Relaxed structures from a DFT study of the reaction H2* → 2 H* on Al/Sc-terminated Al3Sc(111) precovered with 13.8 N per nm²

They can include metastable forms and reference structures, such as a clean host or a free molecule. Learned potentials proposed many of the starting structures, and made any amorphous part.

A slab (Al48N16Sc16), relaxed in rev-vdW-DF2 with the first 32 atoms held:
80
Lattice="11.5808 0 0 -5.7904 10.0292 0 0 0 22.5" pbc="T T F"
Sc 0 0 6
Al 2.895 0 6
Sc 5.79 0 6
Al 8.686 0 6
Al -1.448 2.507 6
Al 1.448 2.507 6
Al 4.343 2.507 6
Al 7.238 2.507 6
Sc -2.895 5.015 6
Al 0 5.015 6
Sc 2.895 5.015 6
Al 5.79 5.015 6
Al -4.343 7.522 6
Al -1.448 7.522 6
Al 1.448 7.522 6
Al 4.343 7.522 6
Al 1.448 0.836 8.364
Al 4.343 0.836 8.364
Al 7.238 0.836 8.364
Al 10.133 0.836 8.364
Sc 0 3.343 8.364
Al 2.895 3.343 8.364
Sc 5.79 3.343 8.364
Al 8.686 3.343 8.364
Al -1.448 5.85 8.364
Al 1.448 5.85 8.364
Al 4.343 5.85 8.364
Al 7.238 5.85 8.364
Sc -2.895 8.358 8.364
Al 0 8.358 8.364
Sc 2.895 8.358 8.364
Al 5.79 8.358 8.364
Sc 2.893 1.801 10.611
Al 1.41 4.215 10.618
Al 4.38 4.211 10.62
Al -2.907 6.608 10.645
Al 0.032 1.68 10.715
Al 5.755 1.675 10.706
Al -1.488 4.107 10.687
Al 7.272 4.111 10.7
Al 1.425 9.296 10.729
Al 4.349 9.303 10.734
Sc -0.055 6.723 10.834
Sc 5.832 6.725 10.834
Al 2.882 6.812 11.087
Al -4.353 9.402 11.19
Al -1.446 9.411 11.198
Sc 8.685 1.794 11.78
N -1.462 3.498 12.67
N 7.25 3.512 12.674
Al 0.03 4.6 12.88
Al 5.756 4.612 12.889
N -0.27 6.452 12.929
N 2.89 6.464 12.943
N 6.039 6.465 12.932
Sc 2.892 4.353 13.101
N -4.361 9.347 13.184
N -1.442 9.345 13.188
Sc 8.693 4.998 13.256
Al 2.89 0.444 13.369
Sc 6.189 0.041 13.712
Sc 11.169 0.033 13.722
Al -4.332 7.595 13.676
Al -1.453 7.597 13.696
N 8.679 0.982 13.802
Al 1.319 6.683 13.923
Al 4.456 6.69 13.929
N 2.891 2.114 14.213
N 1.193 4.579 14.333
N 4.588 4.583 14.338
N -2.897 6.756 14.322
Al 7.455 2.523 14.369
Al 9.908 2.517 14.372
Al 2.883 9.176 14.527
N 1.25 8.41 14.583
N 4.513 8.414 14.596
Al 1.264 2.78 14.774
Al 4.518 2.783 14.776
N -0.147 1.718 14.873
N 5.929 1.722 14.87
